Relaxed structures: Pm-3m CsBr(100) on Pnma Sb2Se3(100)

8 cells of CsBr(100) on 3 of Sb2Se3(100), with [01-1] along [001]; the film is strained by −0.9% and −3.7% in the plane and +1.4% along its normal. The learned potential PET-MAD placed the film on the substrate, for up to three pairs of terminations. DFT then relaxed up to 6 Å on each side of the interface, with the rest of the substrate held and the rest of the film rigid, and the same atoms of each slab alone.

The interface (40 Br, 40 Cs, 48 Sb and 72 Se atoms), relaxed in r2SCAN+rVV10:
200
Lattice="0 11.6356 0 -11.9745 0 0 0 0 60.48" pbc="T T F"
Se -10.981 2.22 6.867
Se -6.989 2.22 6.867
Se -2.998 2.22 6.867
Sb -8.989 0.526 7.739
Sb -4.997 0.526 7.739
Sb -1.006 0.526 7.739
Se -8.986 5.281 7.684
Se -4.995 5.281 7.684
Se -1.004 5.281 7.684
Sb -10.982 4.043 8.929
Sb -6.991 4.043 8.929
Sb -2.999 4.043 8.929
Se -10.977 10.084 8.863
Se -6.986 10.084 8.863
Se -2.994 10.084 8.863
Sb -8.986 7.879 9.845
Sb -4.995 7.879 9.845
Sb -1.004 7.879 9.845
Se -8.983 1.492 10.117
Se -4.991 1.492 10.117
Se -1 1.492 10.117
Se -10.981 6.416 10.948
Se -6.989 6.416 10.948
Se -2.998 6.416 10.948
Sb -10.982 11.212 11.191
Sb -6.99 11.212 11.191
Sb -2.999 11.212 11.191
Se -8.981 9.385 12.016
Se -4.989 9.385 12.016
Se -0.998 9.385 12.016
Se -10.977 3.567 12.971
Se -6.985 3.567 12.971
Se -2.994 3.567 12.971
Sb -8.981 5.378 13.75
Sb -4.989 5.378 13.75
Sb -0.998 5.378 13.75
Se -8.981 0.633 13.962
Se -4.989 0.633 13.962
Se -0.998 0.633 13.962
Se -10.977 7.304 14.852
Se -6.985 7.304 14.852
Se -2.994 7.304 14.852
Sb -10.977 1.996 15.132
Sb -6.985 1.996 15.132
Sb -2.994 1.996 15.132
Sb -8.981 9.64 15.852
Sb -4.989 9.64 15.852
Sb -0.998 9.64 15.852
Se -8.981 4.331 16.132
Se -4.989 4.331 16.132
Se -0.998 4.331 16.132
Se -10.977 11.002 17.022
Se -6.985 11.002 17.022
Se -2.994 11.002 17.022
Sb -10.977 6.258 17.234
Sb -6.985 6.258 17.234
Sb -2.994 6.258 17.234
Se -8.981 8.068 18.013
Se -4.989 8.068 18.013
Se -0.998 8.068 18.013
Se -10.977 2.251 18.967
Se -6.985 2.251 18.967
Se -2.994 2.251 18.967
Sb -8.981 0.44 19.747
Sb -4.989 0.44 19.747
Sb -0.998 0.44 19.747
Se -8.981 5.184 19.959
Se -4.989 5.184 19.959
Se -0.998 5.184 19.959
Se -10.977 10.149 20.848
Se -6.985 10.149 20.848
Se -2.994 10.149 20.848
Sb -10.977 3.822 21.129
Sb -6.985 3.822 21.129
Sb -2.994 3.822 21.129
Sb -8.981 7.814 21.848
Sb -4.989 7.814 21.848
Sb -0.998 7.814 21.848
Se -8.981 1.487 22.128
Se -4.989 1.487 22.128
Se -0.998 1.487 22.128
Se -10.977 6.451 23.018
Se -6.985 6.451 23.018
Se -2.994 6.451 23.018
Sb -10.977 11.196 23.23
Sb -6.985 11.196 23.23
Sb -2.994 11.196 23.23
Se -8.981 9.385 24.009
Se -4.989 9.385 24.009
Se -0.998 9.385 24.009
Se -2.98 3.57 24.926
Se -10.956 3.581 24.962
Se -6.978 3.581 24.958
Sb -8.964 5.412 25.775
Sb -4.973 5.397 25.759
Sb -0.982 5.397 25.761
Se -8.968 0.634 26.001
Se -4.991 0.627 25.987
Se -0.97 0.627 25.989
Se -6.956 7.311 26.85
Se -2.981 7.362 26.823
Se -10.978 7.307 26.852
Sb -10.97 2.054 27.122
Sb -6.965 2.055 27.12
Sb -2.981 2.055 27.089
Sb -8.968 9.834 27.966
Sb -4.996 9.818 27.97
Sb -0.963 9.818 27.971
Se -8.967 4.324 28.132
Se -4.964 4.308 28.105
Se -0.996 4.306 28.107
Se -2.98 11.121 29.124
Sb -10.984 6.332 29.231
Sb -6.949 6.339 29.229
Sb -2.981 6.438 29.215
Se -10.949 11.082 29.221
Se -6.986 11.084 29.216
Se -8.968 8.021 30.027
Se -4.978 8.101 30.084
Se -0.981 8.096 30.083
Cs -8.913 4.425 32.517
Cs -2.924 4.318 32.558
Cs -2.928 10.284 32.693
Cs -8.915 10.443 32.664
Br -11.899 4.467 34.192
Br -5.926 4.468 34.192
Br -2.926 7.29 34.29
Br -8.913 7.374 34.261
Br -11.903 10.305 34.355
Br -5.926 10.304 34.352
Br -8.912 1.649 34.455
Br -2.925 1.561 34.453
Cs -11.9 7.366 36.333
Cs -5.926 7.366 36.332
Cs -11.906 1.586 36.404
Cs -5.919 1.587 36.403
Cs -8.914 4.505 36.599
Cs -2.926 4.48 36.606
Cs -8.912 10.288 36.615
Cs -2.925 10.273 36.625
Br -8.912 1.569 38.663
Br -2.925 1.569 38.663
Br -11.906 4.478 38.663
Br -5.919 4.478 38.663
Br -8.912 7.386 38.663
Br -2.925 7.386 38.663
Br -11.906 10.295 38.663
Br -5.919 10.295 38.663
Cs -11.906 1.569 40.828
Cs -5.919 1.569 40.828
Cs -8.912 4.478 40.828
Cs -2.925 4.478 40.828
Cs -11.906 7.386 40.828
Cs -5.919 7.386 40.828
Cs -8.912 10.295 40.828
Cs -2.925 10.295 40.828
Br -8.912 1.569 42.993
Br -2.925 1.569 42.993
Br -11.906 4.478 42.993
Br -5.919 4.478 42.993
Br -8.912 7.386 42.993
Br -2.925 7.386 42.993
Br -11.906 10.295 42.993
Br -5.919 10.295 42.993
Cs -11.906 1.569 45.158
Cs -5.919 1.569 45.158
Cs -8.912 4.478 45.158
Cs -2.925 4.478 45.158
Cs -11.906 7.386 45.158
Cs -5.919 7.386 45.158
Cs -8.912 10.295 45.158
Cs -2.925 10.295 45.158
Br -8.912 1.569 47.322
Br -2.925 1.569 47.322
Br -11.906 4.478 47.322
Br -5.919 4.478 47.322
Br -8.912 7.386 47.322
Br -2.925 7.386 47.322
Br -11.906 10.295 47.322
Br -5.919 10.295 47.322
Cs -11.906 1.568 49.386
Cs -5.918 1.568 49.386
Cs -11.906 7.386 49.386
Cs -5.918 7.386 49.386
Cs -8.912 4.476 49.597
Cs -2.924 4.476 49.597
Cs -8.912 10.294 49.597
Cs -2.924 10.294 49.597
Br -11.905 4.472 51.638
Br -5.918 4.472 51.638
Br -11.905 10.29 51.638
Br -5.918 10.29 51.638
Br -8.912 1.569 51.711
Br -2.925 1.569 51.711
Br -8.912 7.387 51.711
Br -2.925 7.387 51.711
Cs -11.907 1.562 53.49
Cs -5.92 1.562 53.49
Cs -11.907 7.38 53.49
Cs -5.92 7.38 53.49

The strained slab of Pm-3m CsBr(100) alone (40 Br and 40 Cs atoms), relaxed in r2SCAN+rVV10:
80
Lattice="0 11.6356 0 -11.9745 0 0 0 0 34.56" pbc="T T F"
Cs -8.914 4.466 6.858
Cs -2.927 4.466 6.858
Cs -8.914 10.284 6.858
Cs -2.927 10.284 6.858
Br -8.914 1.558 8.638
Br -2.927 1.558 8.638
Br -11.907 4.469 8.552
Br -5.92 4.469 8.552
Br -8.914 7.376 8.638
Br -2.927 7.376 8.638
Br -11.907 10.287 8.552
Br -5.92 10.287 8.552
Cs -11.908 1.56 10.661
Cs -5.921 1.56 10.661
Cs -11.908 7.378 10.661
Cs -5.921 7.378 10.661
Cs -8.915 4.469 10.894
Cs -2.928 4.469 10.894
Cs -8.915 10.287 10.894
Cs -2.928 10.287 10.894
Br -8.915 1.561 12.951
Br -2.928 1.561 12.951
Br -11.908 4.47 12.951
Br -5.921 4.47 12.951
Br -8.915 7.379 12.951
Br -2.928 7.379 12.951
Br -11.908 10.288 12.951
Br -5.921 10.288 12.951
Cs -11.908 1.561 15.116
Cs -5.921 1.561 15.116
Cs -8.915 4.47 15.116
Cs -2.928 4.47 15.116
Cs -11.908 7.379 15.116
Cs -5.921 7.379 15.116
Cs -8.915 10.288 15.116
Cs -2.928 10.288 15.116
Br -8.915 1.561 17.28
Br -2.928 1.561 17.28
Br -11.908 4.47 17.28
Br -5.921 4.47 17.28
Br -8.915 7.379 17.28
Br -2.928 7.379 17.28
Br -11.908 10.288 17.28
Br -5.921 10.288 17.28
Cs -11.908 1.561 19.445
Cs -5.921 1.561 19.445
Cs -8.915 4.47 19.445
Cs -2.928 4.47 19.445
Cs -11.908 7.379 19.445
Cs -5.921 7.379 19.445
Cs -8.915 10.288 19.445
Cs -2.928 10.288 19.445
Br -8.915 1.561 21.61
Br -2.928 1.561 21.61
Br -11.908 4.47 21.61
Br -5.921 4.47 21.61
Br -8.915 7.379 21.61
Br -2.928 7.379 21.61
Br -11.908 10.288 21.61
Br -5.921 10.288 21.61
Cs -11.908 1.56 23.674
Cs -5.921 1.56 23.674
Cs -11.908 7.378 23.674
Cs -5.921 7.378 23.674
Cs -8.914 4.469 23.885
Cs -2.927 4.469 23.885
Cs -8.914 10.287 23.885
Cs -2.927 10.287 23.885
Br -11.907 4.465 25.925
Br -5.92 4.465 25.925
Br -11.907 10.283 25.925
Br -5.92 10.283 25.925
Br -8.914 1.562 25.999
Br -2.927 1.562 25.999
Br -8.914 7.379 25.999
Br -2.927 7.379 25.999
Cs -11.91 1.554 27.778
Cs -5.923 1.554 27.778
Cs -11.91 7.372 27.778
Cs -5.923 7.372 27.778

The interface (40 Br, 40 Cs, 48 Sb and 72 Se atoms), relaxed in r2SCAN+rVV10:
200
Lattice="0 11.6356 0 -11.9745 0 0 0 0 60.48" pbc="T T F"
Se -10.981 2.22 7.052
Se -6.989 2.22 7.052
Se -2.998 2.22 7.052
Sb -8.989 0.526 7.925
Sb -4.997 0.526 7.925
Sb -1.006 0.526 7.925
Se -8.986 5.281 7.87
Se -4.995 5.281 7.87
Se -1.004 5.281 7.87
Se -10.977 10.084 9.049
Se -6.986 10.084 9.049
Se -2.994 10.084 9.049
Sb -10.982 4.043 9.114
Sb -6.991 4.043 9.114
Sb -2.999 4.043 9.114
Sb -8.986 7.879 10.031
Sb -4.995 7.879 10.031
Sb -1.004 7.879 10.031
Se -8.983 1.492 10.303
Se -4.991 1.492 10.303
Se -1 1.492 10.303
Se -10.981 6.416 11.134
Se -6.989 6.416 11.134
Se -2.998 6.416 11.134
Sb -10.982 11.212 11.377
Sb -6.99 11.212 11.377
Sb -2.999 11.212 11.377
Se -8.981 9.385 12.202
Se -4.989 9.385 12.202
Se -0.998 9.385 12.202
Se -10.977 3.567 13.157
Se -6.985 3.567 13.157
Se -2.994 3.567 13.157
Sb -8.981 5.378 13.936
Sb -4.989 5.378 13.936
Sb -0.998 5.378 13.936
Se -8.981 0.633 14.148
Se -4.989 0.633 14.148
Se -0.998 0.633 14.148
Se -10.977 7.304 15.038
Se -6.985 7.304 15.038
Se -2.994 7.304 15.038
Sb -10.977 1.996 15.318
Sb -6.985 1.996 15.318
Sb -2.994 1.996 15.318
Sb -8.981 9.64 16.037
Sb -4.989 9.64 16.037
Sb -0.998 9.64 16.037
Se -8.981 4.331 16.318
Se -4.989 4.331 16.318
Se -0.998 4.331 16.318
Se -10.977 11.002 17.207
Se -6.985 11.002 17.207
Se -2.994 11.002 17.207
Sb -10.977 6.258 17.419
Sb -6.985 6.258 17.419
Sb -2.994 6.258 17.419
Se -8.981 8.068 18.199
Se -4.989 8.068 18.199
Se -0.998 8.068 18.199
Se -10.977 2.251 19.153
Se -6.985 2.251 19.153
Se -2.994 2.251 19.153
Sb -8.981 0.44 19.932
Sb -4.989 0.44 19.932
Sb -0.998 0.44 19.932
Se -8.981 5.184 20.145
Se -4.989 5.184 20.145
Se -0.998 5.184 20.145
Se -10.977 10.149 21.034
Se -6.985 10.149 21.034
Se -2.994 10.149 21.034
Sb -10.977 3.822 21.315
Sb -6.985 3.822 21.315
Sb -2.994 3.822 21.315
Sb -8.981 7.814 22.034
Sb -4.989 7.814 22.034
Sb -0.998 7.814 22.034
Se -8.981 1.487 22.314
Se -4.989 1.487 22.314
Se -0.998 1.487 22.314
Se -10.977 6.451 23.204
Se -6.985 6.451 23.204
Se -2.994 6.451 23.204
Sb -10.977 11.196 23.416
Sb -6.985 11.196 23.416
Sb -2.994 11.196 23.416
Se -8.981 9.385 24.195
Se -4.989 9.385 24.195
Se -0.998 9.385 24.195
Se -10.963 3.569 25.141
Se -6.968 3.575 25.139
Se -2.977 3.574 25.14
Sb -8.952 5.416 25.957
Sb -4.973 5.434 25.965
Sb -0.986 5.407 25.955
Se -8.979 0.612 26.2
Se -4.967 0.623 26.165
Se -0.977 0.617 26.21
Se -6.981 7.341 26.973
Se -2.965 7.321 27.008
Se -10.965 7.298 27.059
Sb -10.964 2.081 27.305
Sb -6.984 2.056 27.3
Sb -2.964 2.067 27.303
Sb -4.965 9.899 27.99
Sb -8.985 9.868 28.169
Sb -0.969 9.879 28.219
Se -8.967 4.301 28.305
Se -4.973 4.305 28.302
Se -0.98 4.306 28.309
Se -6.915 11.083 29.292
Sb -10.97 6.31 29.426
Sb -2.987 6.344 29.401
Sb -6.967 6.361 29.377
Se -3.05 11.085 29.361
Se -10.943 11.104 29.487
Se -4.979 8.071 30.248
Se -8.968 8.065 30.265
Se -0.982 8.066 30.258
Br -1.609 5.132 32.33
Br -7.644 5.122 32.362
Br -7.744 11.403 32.547
Br -1.541 11.384 32.455
Cs -7.63 8.284 33.977
Cs -1.639 8.29 34.021
Cs -4.629 11.192 34.021
Cs -4.626 5.388 34.119
Cs -10.623 5.373 34.163
Cs -10.644 11.191 34.24
Cs -1.641 2.454 34.44
Cs -7.642 2.469 34.496
Br -10.626 8.262 36.231
Br -4.638 8.297 36.178
Br -4.632 2.476 36.326
Br -10.639 2.496 36.373
Br -7.626 5.441 36.448
Br -1.651 5.429 36.439
Br -7.622 11.155 36.51
Br -1.664 11.157 36.489
Cs -7.635 2.476 38.545
Cs -1.647 2.476 38.545
Cs -10.628 5.385 38.545
Cs -4.641 5.385 38.545
Cs -7.635 8.294 38.545
Cs -1.647 8.294 38.545
Cs -10.628 11.203 38.545
Cs -4.641 11.203 38.545
Br -10.628 2.476 40.71
Br -4.641 2.476 40.71
Br -7.635 5.385 40.71
Br -1.647 5.385 40.71
Br -10.628 8.294 40.71
Br -4.641 8.294 40.71
Br -7.635 11.203 40.71
Br -1.647 11.203 40.71
Cs -7.635 2.476 42.875
Cs -1.647 2.476 42.875
Cs -10.628 5.385 42.875
Cs -4.641 5.385 42.875
Cs -7.635 8.294 42.875
Cs -1.647 8.294 42.875
Cs -10.628 11.203 42.875
Cs -4.641 11.203 42.875
Br -10.628 2.476 45.04
Br -4.641 2.476 45.04
Br -7.635 5.385 45.04
Br -1.647 5.385 45.04
Br -10.628 8.294 45.04
Br -4.641 8.294 45.04
Br -7.635 11.203 45.04
Br -1.647 11.203 45.04
Cs -7.635 2.476 47.205
Cs -1.647 2.476 47.205
Cs -10.628 5.385 47.205
Cs -4.641 5.385 47.205
Cs -7.635 8.294 47.205
Cs -1.647 8.294 47.205
Cs -10.628 11.203 47.205
Cs -4.641 11.203 47.205
Br -10.633 2.476 49.267
Br -4.645 2.476 49.267
Br -10.633 8.294 49.267
Br -4.645 8.294 49.267
Br -7.634 5.381 49.438
Br -1.646 5.381 49.438
Br -7.634 11.198 49.438
Br -1.646 11.198 49.438
Cs -10.628 5.389 51.509
Cs -4.641 5.389 51.509
Cs -10.628 11.207 51.509
Cs -4.641 11.207 51.509
Cs -7.641 2.471 51.551
Cs -1.654 2.471 51.551
Cs -7.641 8.289 51.551
Cs -1.654 8.289 51.551
Br -10.637 2.486 53.394
Br -4.649 2.486 53.394
Br -10.637 8.303 53.394
Br -4.649 8.303 53.394

The strained slab of Pm-3m CsBr(100) alone (40 Br and 40 Cs atoms), relaxed in r2SCAN+rVV10:
80
Lattice="0 11.6356 0 -11.9745 0 0 0 0 34.56" pbc="T T F"
Br -7.642 5.393 6.793
Br -1.657 5.389 6.794
Br -7.661 11.209 6.791
Br -1.674 11.207 6.791
Cs -10.637 5.388 8.56
Cs -4.65 5.382 8.563
Cs -10.652 11.201 8.557
Cs -4.666 11.2 8.557
Cs -7.637 2.482 8.659
Cs -1.651 2.479 8.66
Cs -7.638 8.301 8.66
Cs -1.652 8.299 8.659
Br -10.632 2.478 10.691
Br -4.645 2.475 10.692
Br -10.632 8.296 10.692
Br -4.645 8.295 10.692
Br -7.639 5.388 10.892
Br -1.651 5.388 10.892
Br -7.641 11.206 10.891
Br -1.654 11.205 10.891
Cs -7.637 2.479 12.965
Cs -1.65 2.479 12.965
Cs -10.631 5.388 12.965
Cs -4.644 5.388 12.965
Cs -7.637 8.297 12.965
Cs -1.65 8.297 12.965
Cs -10.631 11.206 12.965
Cs -4.644 11.206 12.965
Br -10.631 2.479 15.13
Br -4.644 2.479 15.13
Br -7.637 5.388 15.13
Br -1.65 5.388 15.13
Br -10.631 8.297 15.13
Br -4.644 8.297 15.13
Br -7.637 11.206 15.13
Br -1.65 11.206 15.13
Cs -7.637 2.479 17.295
Cs -1.65 2.479 17.295
Cs -10.631 5.388 17.295
Cs -4.644 5.388 17.295
Cs -7.637 8.297 17.295
Cs -1.65 8.297 17.295
Cs -10.631 11.206 17.295
Cs -4.644 11.206 17.295
Br -10.631 2.479 19.46
Br -4.644 2.479 19.46
Br -7.637 5.388 19.46
Br -1.65 5.388 19.46
Br -10.631 8.297 19.46
Br -4.644 8.297 19.46
Br -7.637 11.206 19.46
Br -1.65 11.206 19.46
Cs -7.637 2.479 21.625
Cs -1.65 2.479 21.625
Cs -10.631 5.388 21.625
Cs -4.644 5.388 21.625
Cs -7.637 8.297 21.625
Cs -1.65 8.297 21.625
Cs -10.631 11.206 21.625
Cs -4.644 11.206 21.625
Br -10.635 2.479 23.687
Br -4.648 2.479 23.687
Br -10.635 8.297 23.687
Br -4.648 8.297 23.687
Br -7.636 5.384 23.858
Br -1.649 5.384 23.858
Br -7.636 11.202 23.858
Br -1.649 11.202 23.858
Cs -10.631 5.392 25.929
Cs -4.644 5.392 25.929
Cs -10.631 11.21 25.929
Cs -4.644 11.21 25.929
Cs -7.644 2.474 25.971
Cs -1.656 2.474 25.971
Cs -7.644 8.292 25.971
Cs -1.656 8.292 25.971
Br -10.639 2.489 27.814
Br -4.652 2.489 27.814
Br -10.639 8.307 27.814
Br -4.652 8.307 27.814
